Relaxed structures from a DFT study of a Si dangling bond (backed by three Si) near the interface of Al-doped HfO2/SiO2 on Si(001)

They can include metastable forms and reference structures, such as a clean host or a free molecule. Learned potentials proposed many of the starting structures, and made any amorphous part.

A periodic cell (Al8H7Hf60O260Si244, charge -1), relaxed in HSE06:
579
Lattice="10.8885 10.8885 0 -10.8885 10.8885 0 1.0586 -0.7859 38.2747" pbc="T T T"
O -7.891 13.685 0.143
O 2.998 13.685 0.144
Si -1.473 9.182 0.295
Si -1.473 20.071 0.294
Si -8.904 12.44 0.413
Si 1.985 12.441 0.413
Si -0.916 4.24 0.485
Si 1.238 6.486 0.543
Si -0.916 15.129 0.486
Si 1.238 17.375 0.543
Si -3.617 6.92 0.564
Si -4.411 11.644 0.581
Si 6.478 11.644 0.581
Si -3.616 17.808 0.565
Si -6.062 9.927 0.663
Si 4.827 9.927 0.664
Si -6.769 14.731 0.672
Si 4.12 14.731 0.673
Si 0.251 2.602 1.684
Si 0.12 8.127 1.748
Si -2.55 10.767 1.706
Si 8.339 10.767 1.706
Si 0.251 13.491 1.685
Si 0.12 19.016 1.748
Si -5.183 8.117 1.84
Si 5.707 8.117 1.842
Si -7.877 10.847 1.802
Si 3.012 10.847 1.803
Si -2.461 5.36 1.853
Si 2.889 5.418 1.855
Si -5.226 13.464 1.86
Si 5.662 13.464 1.861
Si -2.461 16.25 1.854
Si 2.889 16.307 1.855
Si -1.151 1.266 3.034
Si -1.152 12.155 3.034
Si -3.85 3.985 3.143
Si -9.322 9.468 3.061
Si 1.567 9.467 3.061
Si -3.85 14.874 3.143
Si 1.556 3.972 3.159
Si -6.599 6.776 3.152
Si -1.158 6.764 3.209
Si 4.289 6.775 3.152
Si -3.814 9.428 3.216
Si 7.076 9.429 3.217
Si 1.556 14.861 3.159
Si -1.157 17.654 3.211
Si -6.609 12.185 3.264
Si 4.281 12.185 3.265
Si -10.676 10.823 4.442
Si 0.212 10.823 4.44
Si -2.475 2.63 4.47
Si -5.228 5.375 4.478
Si 0.217 5.365 4.51
Si -7.973 8.131 4.484
Si 2.916 8.13 4.484
Si -5.212 10.802 4.543
Si 5.678 10.802 4.543
Si -2.475 13.519 4.47
Si -5.227 16.264 4.479
Si 0.216 16.254 4.51
Si -2.502 8.084 4.588
Si -7.975 13.556 4.565
Si 2.913 13.556 4.565
Si -2.499 18.974 4.591
Si 1.583 6.74 5.844
Si 1.582 17.63 5.844
Si 1.544 1.284 5.868
Si -1.152 4.008 5.861
Si 4.304 4.037 5.861
Si -3.891 6.718 5.894
Si 6.999 6.72 5.893
Si -6.608 9.461 5.879
Si -1.121 9.473 5.854
Si 4.282 9.459 5.878
Si -3.849 12.19 5.854
Si 1.544 12.173 5.867
Si 7.042 12.189 5.855
Si -1.153 14.899 5.861
Si 4.305 14.926 5.861
Si -1.118 20.363 5.859
Si 0.203 2.655 7.232
Si -2.514 5.36 7.239
Si 2.952 5.4 7.207
Si -5.255 8.094 7.239
Si 0.217 8.096 7.204
Si 5.637 8.094 7.239
Si -7.969 10.827 7.236
Si -2.493 10.828 7.199
Si 2.92 10.826 7.233
Si 8.396 10.828 7.204
Si 0.202 13.545 7.229
Si -5.223 13.555 7.205
Si 5.664 13.552 7.204
Si -2.513 16.252 7.24
Si 2.949 16.287 7.205
Si 0.218 18.984 7.21
Si -1.159 1.287 8.581
Si -3.882 4.004 8.59
Si 1.592 4.036 8.554
Si -6.613 6.739 8.598
Si 4.282 6.737 8.598
Si -1.147 6.75 8.581
Si -9.337 9.454 8.579
Si -3.869 9.485 8.554
Si 1.551 9.451 8.573
Si 7.023 9.483 8.558
Si -6.588 12.204 8.575
Si -1.163 12.177 8.575
Si 4.303 12.2 8.575
Si -3.885 14.9 8.59
Si 1.589 14.926 8.552
Si -1.149 17.642 8.586
Si 0.179 -0.086 9.941
Si -2.532 2.623 9.934
Si 2.938 2.684 9.933
Si -5.243 5.375 9.938
Si 0.249 5.396 9.924
Si 5.654 5.386 9.948
Si -7.986 8.102 9.935
Si -2.523 8.134 9.924
Si 2.91 8.108 9.926
Si 8.364 8.133 9.935
Si 0.185 10.809 9.929
Si 5.675 10.843 9.935
Si -5.21 10.851 9.934
Si -2.527 13.522 9.925
Si 2.933 13.567 9.924
Si 0.244 16.282 9.925
Si 1.559 1.291 11.241
Si -1.13 3.994 11.203
Si -6.606 9.477 11.23
Si 4.289 9.467 11.235
Si 1.559 12.18 11.241
Si -1.14 14.892 11.208
Si 4.3 4.028 11.318
Si -3.899 6.78 11.26
Si 1.584 6.764 11.329
Si 6.992 6.786 11.281
Si -1.192 9.491 11.329
Si 9.693 9.486 11.347
Si -3.862 12.197 11.35
Si 4.295 14.909 11.311
Si 1.561 17.657 11.339
Si 7.032 12.171 11.36
Si -2.466 5.397 12.495
Si -2.451 16.307 12.514
Si 0.172 2.613 12.59
Si -5.299 8.132 12.624
Si 5.607 8.146 12.646
Si -7.937 10.848 12.58
Si 2.957 10.848 12.569
Si 0.171 13.508 12.58
Si 2.988 5.426 12.687
Si 0.19 8.14 12.664
Si -5.208 13.586 12.7
Si 5.659 13.556 12.683
Si 2.961 16.293 12.669
Si 0.152 19 12.696
Si -2.534 10.833 12.765
Si 8.33 10.795 12.796
Si 1.563 4.001 13.865
Si -3.834 4.129 13.899
Si -1.19 6.735 13.946
Si -9.315 9.513 13.947
Si 1.54 14.894 13.875
Si -3.834 15.07 13.919
Si 1.592 9.519 13.951
Si -6.59 12.18 13.997
Si 4.299 12.16 14.007
Si -1.285 17.677 14.013
Si -1.158 1.314 14.101
Si -6.586 6.759 14.086
Si 4.352 6.758 14.108
Si 6.962 9.365 14.125
Si -3.977 9.457 14.06
Si -1.153 12.224 14.103
Si -3.002 7.63 15.133
Si 2.745 2.524 15.225
Si 0.004 5.123 15.174
Si -4.663 5.903 15.195
Si 6.33 6.007 15.234
Si 2.741 13.41 15.214
Si -0.027 16.054 15.159
Si 0.59 0.256 15.324
Si -2.299 3.037 15.27
Si -7.854 8.326 15.336
Si 3.055 8.316 15.329
Si 0.59 11.147 15.316
Si -2.305 13.95 15.264
Si -5.626 10.542 15.409
Si 5.299 10.513 15.402
Si 7.989 7.726 15.473
O 1.647 1.422 15.749
O -1.122 4.078 15.722
O -1.114 14.969 15.724
O -6.737 9.412 15.819
O 4.15 9.417 15.823
O 1.644 12.31 15.752
H 3.354 3.181 16.406
H 3.354 14.071 16.393
O 0.798 5.639 16.491
H -2.648 7.955 16.534
O 0.802 16.54 16.475
O 2.266 7.789 16.672
O -3.083 13.562 16.652
O 7.798 13.57 16.657
O 2.278 18.679 16.687
O -4.764 5.438 16.769
O 6.094 5.399 16.757
O 0.259 10.454 16.766
O 11.162 10.458 16.776
O -5.198 11.166 16.843
O 5.689 11.166 16.841
Si 1.183 6.872 17.439
Si 1.18 17.758 17.439
O -1.188 1.435 17.829
O -0.182 7.651 17.807
O -1.183 12.324 17.84
O -0.168 18.55 17.819
Si -0.381 10.975 18.14
Si 10.504 10.976 18.142
Si -2.599 13.038 18.095
Si 8.284 13.031 18.097
O 4.024 5.139 18.239
O 4.035 16.032 18.232
Si -5.308 5.594 18.264
Si 5.576 5.583 18.251
Si -4.89 11.005 18.424
Si 5.992 11.001 18.42
O -4.367 9.514 18.72
O 6.503 9.513 18.735
O -1.367 9.819 18.677
O 9.515 9.826 18.68
O -3.684 12.042 18.707
O 7.199 12.04 18.709
O 1.77 6.311 18.832
O -5.179 7.098 18.818
O 5.705 7.085 18.815
O 1.772 17.184 18.826
Si -1.142 8.24 18.95
Si -1.156 19.133 18.938
O -2.61 7.581 18.971
O 8.274 7.577 18.985
O -2.364 3.28 19.223
O -2.365 14.172 19.224
O -4.556 15.519 19.307
O 6.345 15.532 19.31
O 0.655 0.418 19.357
Si 2.905 5.308 19.373
Si -4.084 8.11 19.429
Si 6.796 8.101 19.425
O 0.661 11.295 19.355
O -6.097 11.359 19.427
O 4.787 11.369 19.426
Si 2.911 16.189 19.368
O 2.251 3.854 19.716
O 2.271 14.73 19.709
Si -3.335 4.105 20.204
Si -3.344 14.994 20.2
O -0.46 8.083 20.407
O -0.468 18.983 20.401
O 3.558 5.919 20.724
O 3.564 16.803 20.718
O -2.412 5.313 20.803
O -2.423 16.201 20.803
Si 0.24 0.76 20.881
Si 0.243 11.644 20.878
O -4.148 8.174 21.043
O 6.727 8.168 21.043
O -1.385 11.87 20.959
O 9.501 11.875 20.962
Si 2.235 3.107 21.144
Si 2.24 13.993 21.142
O 0.93 2.146 21.349
O -4.07 11.1 21.324
O 6.817 11.103 21.326
O 0.933 13.031 21.34
Hf -6.059 11.613 21.391
Hf 4.83 11.611 21.388
O -7.339 13.148 21.446
O -3.987 14.141 21.44
O 6.904 14.144 21.441
O 3.551 13.148 21.462
O 0.61 10.41 21.864
Si -2.606 11.349 21.853
Si 8.281 11.349 21.854
O 0.607 21.301 21.864
Si -1.817 5.683 22.244
O 1.876 7.908 22.199
Hf -0.034 8.583 22.216
O -7.074 10.188 22.208
O 3.815 10.186 22.209
Si -1.824 16.572 22.241
O 1.874 18.796 22.192
Hf -0.039 19.471 22.206
O 2.071 4.287 22.277
O 2.064 15.179 22.267
O -0.266 5.437 22.532
Hf 2.953 6.327 22.523
Al -3.303 8.479 22.486
Al 7.578 8.477 22.48
O -2.081 9.864 22.515
O 8.804 9.864 22.513
O -0.272 16.325 22.529
Hf 2.951 17.217 22.516
O -1.952 7.3 22.643
O -1.956 18.187 22.642
O -2.785 12.22 23.234
O 8.103 12.219 23.235
O -2.739 4.807 23.285
O -2.743 15.695 23.285
O -5.611 12.431 23.398
O 5.281 12.429 23.401
Hf -4.105 13.842 23.396
Hf 6.783 13.84 23.398
O -6.728 7.561 23.504
O 4.163 7.562 23.509
Al 0.818 4.453 23.574
Al 0.815 15.343 23.568
Hf -8.013 9.346 23.651
Hf 2.88 9.346 23.652
O -3.964 8.883 24.072
O 6.924 8.883 24.071
O 0.759 8.782 24.245
O 0.763 19.669 24.243
O 1.863 5.772 24.283
O -5.758 14.72 24.341
O 5.131 14.72 24.339
O 1.863 16.661 24.277
O -0.509 3.758 24.605
O -0.509 14.648 24.603
O 2.005 3.189 24.68
Hf -2.372 10.597 24.678
Hf 8.515 10.594 24.676
O -8.214 11.256 24.672
O 2.674 11.255 24.671
O -0.611 11.473 24.68
O 10.277 11.47 24.681
O 2.005 14.078 24.676
Hf -7.046 13.035 24.776
Hf 3.843 13.034 24.773
Hf -5.361 7.846 25.233
Hf 5.53 7.847 25.234
Hf -2.162 5.039 25.254
O -3.975 6.122 25.303
O 6.913 6.123 25.304
Hf -2.163 15.928 25.252
O -6.955 9.207 25.427
O 3.936 9.209 25.43
O -3.373 14.255 25.382
O 7.515 14.254 25.381
Hf 0.319 2.075 25.459
Hf 0.321 12.967 25.459
O -0.724 6.271 25.806
O -0.724 17.159 25.806
O 4.287 6.199 25.923
O -3.313 11.686 25.896
O 7.576 11.684 25.896
O 4.286 17.087 25.92
Hf 0.125 8.121 26.027
O -1.615 9.268 26.035
O 9.273 9.265 26.033
Hf 0.126 19.01 26.023
Hf 2.463 5.156 26.084
Hf 2.463 16.044 26.079
Hf 5.697 4.686 26.155
Hf 5.697 15.574 26.154
O -6.444 12.131 26.473
O 4.445 12.132 26.472
O 3.853 3.713 26.637
O 3.852 14.603 26.635
Hf -7.91 10.629 26.719
Hf 2.979 10.63 26.719
O 1.605 1.437 26.866
O 1.606 12.326 26.865
O 1.524 6.749 27.015
O -4.647 8.435 27.016
O 6.246 8.436 27.018
O 1.526 17.637 27.011
O 1.428 9.285 27.123
O 1.427 20.174 27.122
O -0.812 2.195 27.187
O 0.951 4.237 27.16
Hf -2.826 13.096 27.199
O -0.811 13.084 27.186
Hf 8.062 13.094 27.199
O 0.951 15.124 27.157
O -2.231 4.6 27.358
O -2.231 15.488 27.358
O -4.641 14.085 27.596
O 6.248 14.085 27.595
O -4.795 5.801 27.919
O 6.094 5.802 27.92
O -0.871 7.657 27.89
O -0.869 18.545 27.89
Hf -0.487 5.624 28.007
Hf -2.159 9.249 28.047
Hf 8.73 9.247 28.046
Hf -0.487 16.513 28.005
O -7.074 9.041 28.233
O 3.816 9.04 28.234
Hf -6.463 13.226 28.339
Hf 4.425 13.227 28.338
O -2.949 11.209 28.355
O 7.939 11.208 28.355
Hf 0.975 2.573 28.514
Hf 0.975 13.461 28.513
O -7.798 11.608 28.619
O 3.091 11.608 28.618
Hf -5.29 7.636 28.733
Hf 5.6 7.637 28.734
Hf 2.023 7.938 28.662
Hf 2.022 18.826 28.66
O 3.601 6.573 29.028
O 3.602 17.462 29.027
O 2.771 3.353 29.12
O -0.671 9.99 29.075
O 10.216 9.991 29.074
O 2.771 14.241 29.119
Hf -3.795 4.662 29.201
Hf -3.795 15.55 29.203
O -3.255 8.216 29.333
O 7.634 8.216 29.334
O -2.943 13.665 29.44
O 7.945 13.665 29.44
O -0.07 4.05 29.486
O -5.471 11.779 29.509
O 5.417 11.779 29.508
O -0.07 14.938 29.485
O 0.765 6.533 29.61
O 0.766 17.42 29.608
O 5.207 3.848 29.833
O -1.978 5.728 29.77
O 5.207 14.737 29.831
O -1.978 16.616 29.77
Hf -7.041 10.282 29.937
Hf 3.848 10.283 29.937
O -9.024 9.432 30.139
O 1.865 9.433 30.14
Hf -3.491 11.91 30.1
Hf 7.398 11.91 30.1
Hf 3.592 4.982 30.23
Hf 3.592 15.871 30.229
O 0.838 1.493 30.314
O 0.839 12.382 30.314
O -4.437 6.281 30.452
O 6.452 6.281 30.453
O -5.838 8.645 30.485
O 5.051 8.646 30.486
Al -2.809 7.065 30.736
Al 8.08 7.065 30.737
Hf 0.064 10.452 30.775
Hf 10.953 10.452 30.774
Hf 0.04 5.318 31.052
Hf 0.04 16.206 31.051
O -1.977 11.044 31.162
O 8.912 11.044 31.162
O 1.968 4.818 31.464
O 1.968 15.706 31.463
O 4.039 6.112 31.822
O -7.071 10.781 31.827
O 3.818 10.782 31.827
O -4.331 11.165 31.847
O 6.557 11.164 31.847
O 4.039 17 31.821
Al 1.223 2.184 31.93
Al 1.223 13.072 31.93
O -1.413 6.602 32.035
O -3.402 8.222 32.001
O 7.487 8.222 32.002
O -1.413 17.49 32.034
O -0.784 9.143 32.239
O 10.105 9.143 32.238
Hf -5.451 7.589 32.267
Hf 5.438 7.589 32.268
O -0.008 3.446 32.38
O -0.007 14.334 32.38
O 0.929 7.033 32.537
O 0.93 17.922 32.536
O 0.578 0.646 32.65
O 2.766 2.458 32.655
Si -5.74 10.865 32.692
Si 5.149 10.865 32.692
O 0.578 11.535 32.65
O 2.766 13.346 32.655
Hf -2.921 9.992 32.765
Hf 7.968 9.992 32.765
Si -0.506 7.679 32.905
Si -0.505 18.567 32.904
O -4.61 6.027 33.224
O 6.278 6.028 33.224
O -3.597 14.323 33.163
O 7.291 14.323 33.163
Hf 2.554 6.003 33.264
O -5.207 9.444 33.258
O 5.681 9.444 33.259
Hf 2.554 16.891 33.263
O -7.36 7.974 33.373
O 3.528 7.975 33.374
O -5.772 12.247 33.501
O 5.117 12.247 33.501
O 4.701 3.899 33.554
O -1.719 12.304 33.622
O 9.17 12.303 33.623
O 4.701 14.788 33.553
Si 3.949 2.464 33.732
Si 3.95 13.352 33.732
Si -4.69 15.427 33.771
Si 6.199 15.426 33.77
Si 0.07 3.704 34.048
Si 0.07 14.592 34.047
Si -0.196 0.927 34.054
Si -0.197 11.816 34.054
O 1.065 4.906 34.225
Si -2.585 13.602 34.232
Si 8.304 13.602 34.232
O 1.065 15.794 34.224
O -0.776 7.962 34.498
O -0.775 18.851 34.497
O -1.46 3.842 34.586
O -1.46 14.73 34.585
O 0.532 2.241 34.661
Si -7.676 8.835 34.726
Si 3.212 8.835 34.726
O -7.388 10.422 34.685
O -3.27 10.414 34.689
O 3.5 10.422 34.686
O 7.619 10.413 34.689
O 0.532 13.13 34.661
O 3.473 5.845 35.013
O 1.626 8.62 34.978
O -0.221 10.521 34.991
O 10.669 10.521 34.991
O 3.473 16.733 35.013
O 1.627 19.507 34.98
O 3.511 2.088 35.257
O -4.266 4.566 35.314
O 3.512 12.977 35.257
O -4.265 15.454 35.314
Si 0.13 8.986 35.439
O -3.386 12.927 35.446
O 7.503 12.927 35.446
Si 0.131 19.874 35.439
Si -3.801 11.4 35.86
Si 7.088 11.4 35.86
Si -6.997 11.506 35.864
Si 3.892 11.506 35.864
O -6.854 8.198 35.954
O 4.033 8.198 35.955
O -5.408 11.344 36.158
O 5.481 11.344 36.158
Si 3.907 6.621 36.339
Si 3.908 17.509 36.339
Si -4.504 4.947 36.842
Si 6.385 4.947 36.842
O -5.568 6.147 36.944
O 5.321 6.148 36.944
O -0.022 8.876 37.029
O -0.023 19.764 37.029
O -7.964 11.127 37.118
O 2.925 11.127 37.119
O -3.039 11.104 37.252
O 7.85 11.104 37.252
H -0.511 2.903 37.544
O -3.124 5.426 37.487
O 2.816 6.489 37.502
H -5.288 8.824 37.523
H 5.602 8.823 37.524
H -0.512 13.793 37.545
O -3.124 16.314 37.489
O 2.816 17.378 37.501
O -5.035 14.527 37.592
O 5.855 14.527 37.592
O 1.255 4.564 38.268
O -1.5 7.229 38.264
O 1.255 15.454 38.268
O -1.499 18.118 38.264
